Relaxed point defects in C6B25N25 (Imm2)

Each is one defect in a periodic cell, named by the atoms that it adds and removes. Nearby atoms may have rearranged, and its site needn't be the most stable one. Unless it was free, the lattice is the bulk crystal's, which may come from another functional.

One interstitial B atom (B51C12N50, charge +2, atomic moments summing to 0.6 μB), loosely relaxed in r2SCAN+rVV10:
113
Lattice="0 0 -8.6452 -8.7427 6.498 2.1613 8.7427 6.498 -2.1613" pbc="T T T"
B 3.733 3.248 -9.38
B 3.732 9.749 -9.367
N 3.753 6.466 -9.337
N 6.273 6.583 -9.338
C 7.513 6.664 -8.672
B -0.008 6.402 -8.63
B 2.502 6.407 -8.623
B 5.013 6.506 -8.611
N -1.25 3.237 -7.923
N 1.236 3.261 -7.948
N 3.721 3.258 -7.928
N 3.738 9.747 -7.925
N -1.264 9.758 -7.926
N 1.236 9.751 -7.924
C 0.007 0.198 -7.264
C 7.53 6.646 -7.258
B -2.512 3.239 -7.21
B -0.005 3.246 -7.237
B 2.475 3.267 -7.242
N -0.004 6.305 -7.176
N 2.49 6.305 -7.169
N -2.504 6.451 -7.18
N 4.986 6.459 -7.169
N -4.997 6.555 -7.182
B -2.506 9.759 -7.206
B -0.013 9.761 -7.205
B 2.483 9.754 -7.206
B 1.241 6.169 -6.506
B -1.268 6.355 -6.467
B 3.751 6.354 -6.458
B -3.756 6.51 -6.461
B 6.243 6.514 -6.467
B -6.246 6.621 -6.48
N -2.497 3.246 -5.766
N -0.017 9.741 -5.763
N 2.482 9.748 -5.763
N -2.518 9.757 -5.764
N 0.061 3.286 -5.73
N 2.412 3.292 -5.736
B 1.237 2.347 -5.063
B -3.759 9.756 -5.052
B -3.762 3.246 -5.043
B -1.279 3.246 -5.032
B 3.75 3.266 -5.035
B 1.234 4.128 -5.047
N 1.246 5.733 -5.021
N -1.259 6.306 -5.019
N 3.757 6.302 -5.011
N -3.772 6.532 -5.018
N 6.282 6.514 -5.017
N -6.29 6.716 -5.028
B 3.727 9.749 -5.043
B -1.262 9.761 -5.044
B 1.231 9.759 -5.042
C -0.027 0.293 -4.371
C -7.53 6.816 -4.391
B -0.052 6.166 -4.279
B 2.545 6.163 -4.274
B -2.523 6.443 -4.295
B 5.024 6.439 -4.283
B -5.023 6.626 -4.297
C 7.518 6.57 -4.345
N 1.234 3.27 -3.695
N -3.761 3.246 -3.603
N -1.27 3.26 -3.606
N 3.738 3.257 -3.608
N 3.734 9.748 -3.602
N -3.778 9.755 -3.607
N -1.27 9.757 -3.603
N 1.233 9.753 -3.602
C -0.011 0.175 -2.944
B -2.527 3.245 -2.876
B -0.042 3.239 -2.89
B 2.508 3.249 -2.892
N -0.006 6.301 -2.865
N 2.491 6.303 -2.861
N -2.509 6.456 -2.858
N 4.985 6.469 -2.851
N -5.006 6.628 -2.854
C 7.522 6.562 -2.938
C -7.519 7.223 -2.931
B -2.51 9.757 -2.881
B -0.017 9.764 -2.88
B 2.482 9.757 -2.882
B 1.241 6.339 -2.133
B -1.265 6.419 -2.137
B 3.747 6.432 -2.131
B -3.757 6.523 -2.134
B 6.239 6.537 -2.142
B -6.238 6.769 -2.141
N -0.011 3.24 -1.465
N 2.478 3.242 -1.468
N -2.509 3.241 -1.44
N -2.513 9.759 -1.443
N -0.013 9.75 -1.441
N 2.487 9.753 -1.442
B -3.763 3.245 -0.72
B -1.263 3.226 -0.73
B 1.232 3.229 -0.748
N -1.257 6.448 -0.698
N 1.249 6.394 -0.698
N -3.772 6.52 -0.696
N -6.294 6.649 -0.706
B -3.744 9.752 -0.717
B -1.256 9.765 -0.721
B 1.236 9.761 -0.721
C -0.004 0.113 -0.07
B -2.516 6.475 0.021
B -5.026 6.555 0.026
C -7.537 6.657 -0.026
N -3.755 3.245 0.721
N -3.764 9.753 0.719
C -7.532 6.635 1.377

One interstitial B atom (B51C12N50, charge -2, atomic moments summing to 0.6 μB), loosely relaxed in r2SCAN+rVV10:
113
Lattice="0 0 -8.6452 -8.7427 6.498 2.1613 8.7427 6.498 -2.1613" pbc="T T T"
B 3.704 3.266 -9.356
B 3.709 9.709 -9.357
N 3.803 6.48 -9.343
N 6.322 6.517 -9.33
C 7.564 6.524 -8.661
B 0.041 6.465 -8.633
B 2.551 6.472 -8.631
B 5.067 6.493 -8.617
N -1.293 2.971 -7.893
N 1.204 3.121 -7.91
N 3.701 3.229 -7.911
N 1.206 9.842 -7.906
N 3.705 9.759 -7.911
N -1.294 9.868 -7.885
C 0.034 0.049 -7.267
C 7.572 6.526 -7.259
B -2.527 3.091 -7.193
B -0.058 3.092 -7.191
B 2.446 3.192 -7.194
N -4.947 6.51 -7.198
N -2.455 6.473 -7.195
N 0.041 6.466 -7.19
N 2.537 6.475 -7.187
N 5.029 6.495 -7.177
B -2.53 9.815 -7.187
B -0.057 9.828 -7.185
B 2.451 9.797 -7.193
B -6.207 6.531 -6.498
B -3.703 6.487 -6.48
B -1.208 6.469 -6.474
B 1.289 6.471 -6.469
B 3.785 6.485 -6.464
B 6.283 6.515 -6.459
N 2.451 3.223 -5.751
N -2.54 3.196 -5.746
N -0.045 3.205 -5.746
N -2.542 9.752 -5.739
N -0.042 9.76 -5.738
N 2.454 9.777 -5.749
B -3.787 3.235 -5.029
B -1.291 3.168 -5.02
B 1.199 3.214 -5.026
B 3.7 3.238 -5.029
N -6.241 6.515 -5.039
N -3.722 6.484 -5.039
N -1.214 6.471 -5.032
N 1.29 6.475 -5.027
N 3.797 6.492 -5.023
N 6.309 6.528 -5.027
B -3.791 9.737 -5.027
B 3.704 9.745 -5.03
B -1.291 9.787 -5.016
B 1.204 9.777 -5.023
C 0.056 0.046 -4.389
C -7.497 6.527 -4.372
B -4.979 6.498 -4.315
B -2.467 6.474 -4.314
B 0.038 6.47 -4.308
B 2.545 6.48 -4.304
B 5.058 6.504 -4.298
C 7.587 6.508 -4.306
N -1.293 3.128 -3.582
N -3.791 3.236 -3.588
N 1.205 3.227 -3.586
N 3.698 3.25 -3.59
N -3.795 9.733 -3.588
N 3.704 9.726 -3.59
N -1.292 9.824 -3.578
N 1.208 9.769 -3.583
C 0.076 0.084 -2.956
C -7.477 6.533 -2.957
B -2.543 3.112 -2.854
B -0.042 3.11 -2.851
B 2.451 3.235 -2.868
N -4.94 6.501 -2.879
N -2.453 6.472 -2.874
N 0.042 6.47 -2.868
N 2.536 6.479 -2.864
N 5.019 6.507 -2.861
C 7.54 7.259 -2.93
B -2.545 9.811 -2.851
B 2.457 9.756 -2.866
B -0.041 9.839 -2.847
B -6.191 6.526 -2.173
B -3.698 6.487 -2.157
B 6.308 6.502 -2.163
B -1.206 6.468 -2.149
B 1.291 6.47 -2.146
B 3.793 6.485 -2.145
N -2.558 2.98 -1.436
N -0.035 3.006 -1.43
N 2.453 3.238 -1.427
N 2.458 9.749 -1.426
N -2.559 9.873 -1.432
N -0.036 9.901 -1.423
B -1.136 12.124 -0.808
B -1.297 2.572 -0.707
B -3.78 3.103 -0.716
B 1.193 3.109 -0.715
N -6.21 6.548 -0.729
N -3.709 6.489 -0.716
N -1.208 6.465 -0.71
N 1.293 6.469 -0.704
B -3.784 9.817 -0.714
B 1.196 9.84 -0.711
B -1.314 10.286 -0.688
C 0.015 0.053 -0.106
C -7.451 6.577 -0.063
B -4.961 6.515 0.008
B -2.457 6.475 0.007
N -3.79 3.115 0.735
N -3.792 9.823 0.737
C -7.469 6.585 1.341

One interstitial C atom (B50C13N50, charge +2), loosely relaxed in r2SCAN+rVV10:
113
Lattice="0 0 -8.6452 -8.7427 6.498 2.1613 8.7427 6.498 -2.1613" pbc="T T T"
N 6.258 6.554 -9.467
N 3.725 6.458 -9.416
B 3.799 3.258 -9.276
B 3.788 9.642 -9.277
C 7.517 6.607 -8.917
B 2.449 6.459 -8.701
B 4.965 6.511 -8.698
N -1.196 3.152 -7.831
N 1.299 3.262 -7.832
N 3.796 3.26 -7.834
N -1.201 9.732 -7.834
N 1.298 9.731 -7.832
N 3.798 9.676 -7.829
C 7.566 6.995 -7.538
C -0.026 12.966 -7.445
N 2.432 6.434 -7.262
N -5.048 6.487 -7.281
N -2.557 6.478 -7.269
N -0.058 6.471 -7.261
N 4.914 6.552 -7.259
B -2.433 3.006 -7.167
B 0.064 3.25 -7.119
B 2.554 3.279 -7.113
B -2.449 9.738 -7.114
B 0.044 9.733 -7.111
B 2.531 9.728 -7.106
B -6.295 6.471 -6.6
B -3.798 6.488 -6.556
B 3.66 6.446 -6.539
B -1.306 6.486 -6.547
B 1.184 6.46 -6.538
B 6.037 6.91 -6.433
N 2.55 3.301 -5.673
N 0.056 3.351 -5.675
N 0.046 9.742 -5.671
N -2.45 9.757 -5.674
N 2.545 9.758 -5.669
N -2.436 2.778 -5.635
N 3.701 6.433 -5.1
N -6.347 6.475 -5.129
N -3.821 6.477 -5.113
N -1.31 6.483 -5.104
N 1.197 6.476 -5.096
N 6.22 6.476 -5.078
B 3.801 3.271 -4.952
B -1.203 9.748 -4.95
B -3.695 9.757 -4.951
C -1.975 1.566 -4.95
B -3.753 3.147 -4.913
B -1.122 3.303 -4.9
B 1.318 3.362 -4.949
B 1.288 9.747 -4.948
B 3.782 9.782 -4.942
C -0.043 0.141 -4.509
C -7.562 6.495 -4.492
C 7.458 6.517 -4.47
B 4.942 6.395 -4.365
B -5.061 6.482 -4.388
B -2.56 6.505 -4.386
B -0.056 6.502 -4.378
B 2.445 6.459 -4.373
N -3.698 3.308 -3.506
N 3.795 3.263 -3.512
N 1.298 3.381 -3.51
N -1.2 3.48 -3.495
N -1.2 9.745 -3.511
N 1.299 9.742 -3.508
N -3.698 9.752 -3.511
N 3.797 9.758 -3.505
C -0.067 0.094 -3.071
C 7.479 6.449 -3.067
C -7.594 6.493 -3.062
N -5.051 6.486 -2.957
N 4.936 6.388 -2.937
N -2.555 6.515 -2.946
N -0.054 6.517 -2.937
N 2.447 6.468 -2.931
B 2.553 3.307 -2.79
B -2.457 3.369 -2.772
B 0.069 3.43 -2.773
B -2.448 9.74 -2.791
B 0.046 9.733 -2.789
B 2.541 9.723 -2.789
B 6.191 6.436 -2.276
B -6.297 6.48 -2.262
B 3.687 6.432 -2.215
B -3.798 6.51 -2.23
B -1.304 6.523 -2.22
B 1.193 6.499 -2.215
N 2.546 3.285 -1.35
N -2.45 9.73 -1.351
N -2.45 3.293 -1.344
N 0.05 3.359 -1.342
N 0.05 9.715 -1.349
N 2.551 9.689 -1.345
N -6.343 6.516 -0.818
N -3.822 6.502 -0.791
N -1.309 6.504 -0.78
N 1.202 6.488 -0.774
B -3.701 3.222 -0.63
B -1.194 3.273 -0.635
B 1.305 3.294 -0.629
B -3.696 9.738 -0.631
B -1.201 9.724 -0.63
B 1.291 9.711 -0.628
C -7.572 6.515 -0.172
C -0.034 12.936 -0.237
B -5.067 6.503 -0.073
B -2.561 6.499 -0.067
B -0.056 6.491 -0.058
N -3.689 3.102 0.821
N -3.699 9.743 0.811
C -7.568 6.464 1.235

One interstitial C atom (B50C13N50, charge +4), loosely relaxed in r2SCAN+rVV10:
113
Lattice="0 0 -8.6452 -8.7427 6.498 2.1613 8.7427 6.498 -2.1613" pbc="T T T"
B 3.755 3.275 -9.387
N 6.304 6.247 -9.353
B 3.765 9.748 -9.375
N 3.778 6.45 -9.342
C 7.522 6.128 -8.744
B 5.009 6.353 -8.619
B 2.515 6.521 -8.621
B 0.007 6.607 -8.628
N -1.238 9.806 -7.971
N -1.236 3.229 -7.935
N 1.269 3.247 -7.934
N 3.783 3.289 -7.941
N 1.241 9.774 -7.934
N 3.75 9.755 -7.932
C 7.527 5.708 -7.272
B -2.47 9.807 -7.273
B -0.003 9.805 -7.271
C -0.008 12.779 -7.289
B -2.482 3.235 -7.213
B 0.011 3.239 -7.214
B 2.504 3.275 -7.213
N 5.01 6.353 -7.18
N -4.992 6.538 -7.164
N 2.509 6.571 -7.178
N -2.497 6.703 -7.167
N 0.003 6.717 -7.174
B 2.511 9.762 -7.226
B 6.222 6.195 -6.465
B -6.246 6.474 -6.479
B 3.752 6.502 -6.457
B -3.752 6.644 -6.453
B 1.268 6.67 -6.462
B -1.244 6.831 -6.513
N -2.49 3.237 -5.77
N 0.01 3.249 -5.773
N 2.509 3.275 -5.775
N 2.484 9.775 -5.781
N -2.378 9.804 -5.727
N -0.099 9.784 -5.726
B -1.239 8.829 -5.055
B 3.76 9.757 -5.052
C -1.235 10.631 -5.085
B -3.735 3.246 -5.049
B -1.239 3.233 -5.05
B 1.251 3.252 -5.05
B 3.731 3.304 -5.045
N 6.294 6.328 -5.035
N -6.306 6.446 -5.009
N 3.773 6.52 -5.021
N -3.773 6.707 -5.006
N 1.258 6.73 -5.016
N -1.255 7.294 -5.019
B -3.767 9.834 -5.033
B 1.29 9.808 -5.032
C -7.518 6.326 -4.372
C 7.527 6.317 -4.369
C 0.036 12.649 -4.381
B 5.018 6.458 -4.297
B -5.024 6.558 -4.269
B 2.522 6.591 -4.292
B -2.561 6.847 -4.264
B 0.057 6.844 -4.268
N -1.236 9.836 -3.754
N -3.744 3.248 -3.61
N -1.24 3.234 -3.61
N 1.264 3.241 -3.61
N 3.765 3.279 -3.612
N -3.745 9.846 -3.618
N 1.273 9.803 -3.617
N 3.759 9.757 -3.615
C 7.53 6.361 -2.966
C 0.01 12.773 -2.955
B -2.487 3.236 -2.888
B 0.01 3.232 -2.889
B 2.504 3.257 -2.891
C -7.538 6.333 -2.938
N 5.004 6.455 -2.862
N 2.506 6.56 -2.856
N -2.501 6.723 -2.856
N 0.002 6.715 -2.859
B 0.059 9.834 -2.904
B 2.536 9.772 -2.884
B -2.529 9.85 -2.906
N -4.999 6.556 -2.844
B 6.247 6.379 -2.177
B -6.245 6.472 -2.142
B 3.753 6.487 -2.141
B -3.751 6.593 -2.123
B 1.263 6.587 -2.132
B -1.246 6.674 -2.128
N 2.52 3.248 -1.451
N -2.478 9.807 -1.491
N 0.005 9.788 -1.488
N -2.487 3.232 -1.449
N 0.017 3.236 -1.45
N 2.507 9.762 -1.45
B -1.235 9.808 -0.776
B -3.728 3.241 -0.728
B -1.234 3.227 -0.731
B 1.26 3.239 -0.73
N -6.286 6.451 -0.696
N -3.764 6.558 -0.686
N -1.253 6.622 -0.694
N 1.259 6.559 -0.693
B -3.736 9.785 -0.749
B 1.264 9.775 -0.748
C 0.005 12.874 -0.1
C -7.509 6.401 -0.042
B -5.011 6.512 0.042
B -2.505 6.603 0.023
N -3.736 3.238 0.713
N -3.716 9.781 0.71
C -7.524 6.429 1.37

One interstitial C atom (B50C13N50, charge -2), loosely relaxed in r2SCAN+rVV10:
113
Lattice="0 0 -8.6452 -8.7427 6.498 2.1613 8.7427 6.498 -2.1613" pbc="T T T"
B 3.757 3.217 -9.387
N 3.744 6.507 -9.354
N 6.251 6.509 -9.367
C 8.697 6.489 -9.424
B 3.751 9.731 -9.382
C 7.488 6.498 -8.69
B -0.019 6.498 -8.628
B 2.49 6.508 -8.636
B 5.002 6.505 -8.627
N -1.242 3.193 -7.946
N 1.258 3.191 -7.943
N 3.755 3.224 -7.946
N -1.244 9.74 -7.938
N 3.758 9.725 -7.942
N 1.257 9.825 -7.937
C 7.498 6.49 -7.291
B -2.489 3.196 -7.225
B 0.006 3.171 -7.223
B 2.507 3.216 -7.223
N -5.009 6.464 -7.165
N -2.512 6.474 -7.18
N -0.015 6.498 -7.187
N 2.484 6.51 -7.194
N 4.977 6.502 -7.193
B -2.487 9.739 -7.221
B 0.007 9.84 -7.203
B 2.508 9.826 -7.208
B -3.763 6.465 -6.457
B -1.263 6.49 -6.463
B 1.237 6.513 -6.47
B 3.737 6.509 -6.475
B 6.256 6.491 -6.497
B -6.264 6.46 -6.442
N -2.49 3.196 -5.785
N 0.007 3.198 -5.785
N 2.51 3.253 -5.786
N -2.49 9.741 -5.782
N 0 9.904 -5.782
N 2.527 9.918 -5.789
B -3.739 3.211 -5.061
B -1.24 3.167 -5.066
B 1.259 3.184 -5.062
B 3.757 3.244 -5.067
B -3.733 9.741 -5.066
B -1.226 9.846 -5.067
B 3.748 9.823 -5.068
B 1.266 10.337 -5.056
C 1.172 12.07 -5.105
N -6.282 6.448 -4.999
N -3.768 6.464 -5.017
N -1.264 6.49 -5.021
N 1.24 6.509 -5.03
N 3.749 6.51 -5.033
N 6.27 6.488 -5.028
C 7.53 6.482 -4.368
C 0.058 12.936 -4.442
C -7.545 6.45 -4.26
B -5.025 6.455 -4.284
B -2.518 6.477 -4.297
B -0.01 6.508 -4.307
B 2.496 6.518 -4.313
B 5.014 6.502 -4.309
N -3.733 3.217 -3.621
N -1.239 3.189 -3.623
N 1.256 3.244 -3.618
N 3.754 3.233 -3.624
N -3.737 9.757 -3.624
N -1.238 9.836 -3.616
N 3.757 9.822 -3.618
N 1.261 9.922 -3.6
B -2.488 3.199 -2.902
B 0.009 3.197 -2.9
B 2.503 3.224 -2.904
N -4.998 6.468 -2.854
N -2.513 6.477 -2.856
N -0.017 6.503 -2.864
N 2.481 6.514 -2.869
N 4.97 6.506 -2.87
C 7.515 6.497 -2.947
C -7.509 7.158 -2.916
B -2.48 9.783 -2.905
B 0.025 9.849 -2.897
B 2.493 9.839 -2.899
C 0.002 12.963 -2.935
B -6.308 6.507 -2.171
B 3.73 6.511 -2.151
B 6.231 6.503 -2.172
C 8.725 6.486 -2.202
B -3.775 6.472 -2.138
B -1.267 6.49 -2.141
B 1.234 6.511 -2.148
N -2.491 3.219 -1.459
N 0.01 3.204 -1.459
N 2.508 3.215 -1.461
N -2.489 9.744 -1.461
N 0.006 9.757 -1.451
N 2.506 9.756 -1.451
B -1.241 3.185 -0.742
B 1.257 3.185 -0.739
B -3.745 3.252 -0.742
N -6.301 6.473 -0.677
N -3.782 6.478 -0.69
N -1.272 6.486 -0.698
N 1.233 6.504 -0.705
B -3.736 9.73 -0.744
B -1.237 9.758 -0.732
B 1.254 9.792 -0.729
C -7.538 6.473 -0.005
B -5.05 6.469 0.036
B -2.532 6.479 0.022
N -3.738 3.224 0.703
N -3.74 9.72 0.698
C -7.538 6.481 1.399

One interstitial C atom (B50C13N50, charge -4), relaxed in r2SCAN+rVV10:
113
Lattice="0 0 -8.6452 -8.7427 6.498 2.1613 8.7427 6.498 -2.1613" pbc="T T T"
N 3.794 6.457 -9.36
N 6.315 6.475 -9.366
C 7.571 6.491 -8.702
B 0.024 6.49 -8.633
B 2.538 6.461 -8.641
B 5.049 6.466 -8.639
N 3.727 3.108 -7.896
N -1.263 3.186 -7.915
N 1.232 3.154 -7.912
N -1.268 9.782 -7.915
N 1.229 9.8 -7.913
N 3.726 9.776 -7.893
C 7.551 6.494 -7.284
B -2.535 3.244 -7.209
B -0.015 3.186 -7.201
B 2.496 3.165 -7.198
B -5.011 3.834 -7.19
C -4.981 5.413 -7.18
N -2.486 6.548 -7.189
N 0.019 6.494 -7.19
N 2.523 6.463 -7.197
N 5.016 6.467 -7.199
N -4.98 7.546 -7.178
B -5.008 9.089 -7.19
B -2.532 9.692 -7.206
B -0.014 9.785 -7.202
B 2.497 9.77 -7.199
B -6.055 6.492 -6.578
B -3.919 6.477 -6.558
B -1.271 6.518 -6.48
B 1.265 6.476 -6.479
B 3.771 6.466 -6.481
B 6.274 6.48 -6.497
N -0.022 3.244 -5.755
N -2.521 3.261 -5.753
N -2.522 9.697 -5.753
N -0.025 9.738 -5.755
N 2.474 3.25 -5.746
N 2.474 9.706 -5.744
C -8.703 6.511 -5.114
B -1.279 3.241 -5.041
B 1.225 3.24 -5.03
B 3.724 3.233 -5.023
B -3.789 3.251 -5.037
N -1.238 6.509 -5.024
N 1.274 6.476 -5.034
N 3.786 6.468 -5.037
N 6.301 6.484 -5.043
N -6.25 6.555 -5.006
N -3.763 6.552 -5.01
B -3.787 9.684 -5.037
B -1.278 9.738 -5.04
B 1.225 9.728 -5.032
B 3.724 9.723 -5.019
C -7.463 6.532 -4.368
C 7.549 6.497 -4.371
B -4.991 6.543 -4.269
B -2.526 6.53 -4.316
B 0.005 6.49 -4.316
B 2.527 6.466 -4.317
B 5.044 6.472 -4.312
N -3.769 3.193 -3.582
N -1.272 3.233 -3.594
N 3.725 3.195 -3.588
N 1.224 3.254 -3.591
N 1.219 9.71 -3.595
N 3.724 9.749 -3.585
N -3.77 9.769 -3.585
N -1.275 9.754 -3.594
C 0.016 0.019 -2.955
C 7.562 6.496 -2.962
B -2.521 3.206 -2.87
B -0.023 3.228 -2.87
C -7.496 6.533 -2.937
N -2.48 6.529 -2.855
N 0.026 6.488 -2.87
N 2.526 6.459 -2.875
N 5.021 6.466 -2.875
B -0.024 9.748 -2.871
B -2.522 9.77 -2.868
B 2.474 3.168 -2.849
N -4.971 6.545 -2.827
B 2.47 9.759 -2.847
C -8.718 6.512 -2.248
B 1.273 6.471 -2.152
B 3.775 6.459 -2.153
B 6.282 6.478 -2.172
B -6.218 6.546 -2.112
B -3.727 6.543 -2.09
B -1.235 6.509 -2.147
N 2.464 3.08 -1.437
N -2.514 3.188 -1.434
N -0.022 3.226 -1.433
N -0.028 9.744 -1.434
N -2.519 9.781 -1.431
N 2.46 9.799 -1.439
B 1.243 3.139 -0.721
B -3.764 3.24 -0.686
B -1.267 3.194 -0.71
N -1.216 6.514 -0.708
N 1.285 6.468 -0.711
N -6.277 6.564 -0.681
N -3.728 6.559 -0.676
B -3.766 9.688 -0.689
B -1.269 9.776 -0.711
B 1.244 9.792 -0.724
C -7.502 6.538 -0.046
B -2.487 6.535 0.028
B -4.987 6.483 0.25
N -3.752 3.269 0.723
N -3.753 9.615 0.724
C -7.478 6.547 1.371
C -8.686 6.515 2.062

One interstitial C atom (B50C13N50, charge +1, atomic moments summing to 0.7 μB), loosely relaxed in r2SCAN+rVV10:
113
Lattice="0 0 -8.6452 -8.7427 6.498 2.1613 8.7427 6.498 -2.1613" pbc="T T T"
N 3.739 6.464 -9.456
N 6.267 6.539 -9.496
B 3.764 9.667 -9.252
B 3.772 3.258 -9.241
C 7.515 6.558 -8.911
B 2.473 6.462 -8.737
B 4.984 6.505 -8.731
N -1.222 3.147 -7.795
N 1.275 3.246 -7.79
N 3.773 3.251 -7.8
N -1.225 9.732 -7.806
N 1.272 9.731 -7.808
N 3.768 9.684 -7.805
C 7.57 6.93 -7.536
C -0.016 12.928 -7.453
N 2.462 6.426 -7.297
N -5.024 6.478 -7.312
N -2.534 6.488 -7.301
N -0.034 6.477 -7.295
N 4.945 6.531 -7.301
B -2.467 3.024 -7.132
B 0.034 3.204 -7.064
B 2.528 3.26 -7.076
B -2.472 9.739 -7.085
B 0.021 9.735 -7.086
B 2.509 9.73 -7.082
B 3.7 6.44 -6.579
B -6.275 6.453 -6.629
B -3.777 6.481 -6.586
B -1.282 6.49 -6.579
B 1.213 6.455 -6.575
B 6.104 6.903 -6.506
N -2.494 2.782 -5.646
N 0.036 3.254 -5.628
N 2.528 3.286 -5.636
N 0.024 9.74 -5.645
N -2.472 9.753 -5.644
N 2.524 9.753 -5.645
N -6.321 6.439 -5.165
N 3.73 6.441 -5.135
N -3.798 6.465 -5.143
N -1.286 6.502 -5.138
N 1.219 6.477 -5.133
N 6.249 6.485 -5.121
C -1.889 1.617 -4.915
B -3.766 3.122 -4.899
B 1.286 3.317 -4.912
B 3.776 3.272 -4.918
B -3.719 9.757 -4.92
B -1.224 9.752 -4.923
B 1.269 9.751 -4.924
B 3.768 9.783 -4.924
B -1.147 3.084 -4.807
C -0.011 0.129 -4.548
C -7.546 6.448 -4.52
C 7.481 6.526 -4.503
B 4.977 6.42 -4.406
B -5.045 6.456 -4.422
B -2.536 6.506 -4.419
B -0.034 6.51 -4.413
B 2.472 6.466 -4.414
N -3.714 3.295 -3.485
N 3.771 3.267 -3.477
N 1.273 3.375 -3.469
N -3.721 9.756 -3.48
N -1.223 9.752 -3.483
N 1.275 9.753 -3.484
N 3.772 9.785 -3.484
N -1.224 3.556 -3.44
C -0.039 0.094 -3.103
C -7.566 6.442 -3.094
C 7.501 6.462 -3.095
N 4.959 6.419 -2.974
N -5.026 6.463 -2.988
N -2.534 6.537 -2.978
N -0.032 6.547 -2.971
N 2.469 6.486 -2.971
B 2.524 3.309 -2.753
B 0.023 9.745 -2.763
B 2.519 9.745 -2.765
B -2.471 9.751 -2.762
B -2.469 3.407 -2.741
B 0.033 3.462 -2.734
B -6.275 6.449 -2.294
B -3.777 6.512 -2.261
B -1.282 6.544 -2.255
B 1.217 6.518 -2.253
B 3.711 6.453 -2.253
B 6.214 6.455 -2.304
N -2.475 3.347 -1.305
N 2.521 3.29 -1.312
N 0.028 3.392 -1.298
N -2.474 9.739 -1.321
N 0.024 9.724 -1.324
N 2.524 9.711 -1.322
N -6.32 6.506 -0.848
N -3.799 6.513 -0.821
N -1.285 6.526 -0.814
N 1.223 6.503 -0.811
B -3.725 3.265 -0.603
B -1.218 3.299 -0.593
B 1.277 3.298 -0.586
B -3.721 9.746 -0.599
B -1.225 9.734 -0.603
B 1.267 9.723 -0.604
C -0.021 12.935 -0.251
C -7.553 6.512 -0.196
B -5.048 6.501 -0.104
B -2.538 6.511 -0.098
B -0.032 6.502 -0.092
N -3.72 3.151 0.842
N -3.723 9.744 0.843
C -7.553 6.458 1.213

One interstitial C atom (B50C13N50, charge +3, atomic moments summing to 0.6 μB), loosely relaxed in r2SCAN+rVV10:
113
Lattice="0 0 -8.6452 -8.7427 6.498 2.1613 8.7427 6.498 -2.1613" pbc="T T T"
B 3.763 3.263 -9.387
N 6.283 6.258 -9.358
B 3.766 9.752 -9.374
N 3.773 6.457 -9.34
C 7.519 6.138 -8.723
B 5.018 6.362 -8.621
B 2.514 6.524 -8.625
B 0.005 6.605 -8.636
N -1.235 9.807 -7.977
N -1.233 3.229 -7.934
N 1.273 3.24 -7.934
N 3.789 3.276 -7.94
N 1.24 9.789 -7.934
N 3.748 9.756 -7.931
C 7.524 5.701 -7.261
B -2.465 9.807 -7.274
B -0.004 9.822 -7.268
C -0.013 12.788 -7.267
B -2.481 3.23 -7.215
B 0.015 3.23 -7.214
B 2.509 3.259 -7.215
N 5.006 6.364 -7.177
N -4.99 6.545 -7.166
N 2.505 6.569 -7.181
N -2.495 6.699 -7.176
N 0.002 6.708 -7.181
B 2.508 9.776 -7.222
B 6.227 6.195 -6.463
B -6.246 6.481 -6.466
B 3.752 6.505 -6.459
B -3.753 6.645 -6.46
B 1.266 6.664 -6.468
B -1.245 6.831 -6.521
N -2.49 3.234 -5.772
N 0.012 3.247 -5.773
N 2.511 3.265 -5.777
N 2.486 9.778 -5.776
N -2.373 9.783 -5.732
N -0.097 9.778 -5.727
B -3.736 3.244 -5.052
B -1.237 3.228 -5.052
B 1.254 3.24 -5.051
B -1.236 8.821 -5.06
B 3.762 9.76 -5.051
C -1.231 10.63 -5.08
B 3.735 3.291 -5.047
N 6.286 6.343 -5.035
N -6.288 6.444 -5.014
N 3.771 6.519 -5.022
N -3.769 6.699 -5.013
N 1.257 6.715 -5.021
N -1.252 7.279 -5.024
B -3.757 9.815 -5.038
B 1.288 9.819 -5.032
C -7.523 6.332 -4.352
C 7.526 6.335 -4.356
C 0.024 12.663 -4.364
B 5.019 6.463 -4.294
B -5.033 6.552 -4.28
B 2.523 6.586 -4.295
B -2.565 6.844 -4.271
B 0.058 6.84 -4.273
N -1.233 9.808 -3.755
N -3.743 3.249 -3.612
N -1.237 3.235 -3.611
N 1.267 3.235 -3.611
N 3.766 3.272 -3.614
N -3.743 9.828 -3.621
N 1.277 9.803 -3.616
N 3.762 9.76 -3.614
C 7.529 6.37 -2.953
B -2.485 3.235 -2.891
B 0.013 3.225 -2.889
B 2.507 3.246 -2.891
C -7.542 6.339 -2.935
N 4.993 6.459 -2.86
N 2.502 6.558 -2.86
N -2.502 6.718 -2.863
N 0 6.706 -2.865
B -2.524 9.836 -2.911
B 0.06 9.835 -2.908
B 2.538 9.778 -2.883
C 0.005 12.802 -2.937
N -5.002 6.555 -2.847
B 6.242 6.382 -2.165
B -6.254 6.481 -2.14
B 3.75 6.491 -2.138
B -3.759 6.592 -2.13
B 1.262 6.585 -2.137
B -1.25 6.672 -2.136
N -2.483 3.234 -1.451
N -2.478 9.805 -1.495
N 0.009 9.796 -1.492
N 0.02 3.235 -1.449
N 2.526 3.241 -1.449
N 2.509 9.77 -1.449
B -3.733 9.782 -0.751
B -1.232 9.818 -0.78
B -3.724 3.242 -0.73
B -1.23 3.224 -0.73
B 1.264 3.23 -0.731
N -6.283 6.466 -0.692
N -3.765 6.562 -0.693
N -1.254 6.619 -0.702
N 1.256 6.56 -0.698
B 1.264 9.792 -0.747
C -0.002 12.887 -0.075
C -7.517 6.421 -0.026
B -5.017 6.521 0.039
B -2.509 6.603 0.014
N -3.736 3.24 0.712
N -3.711 9.773 0.707
C -7.529 6.441 1.383
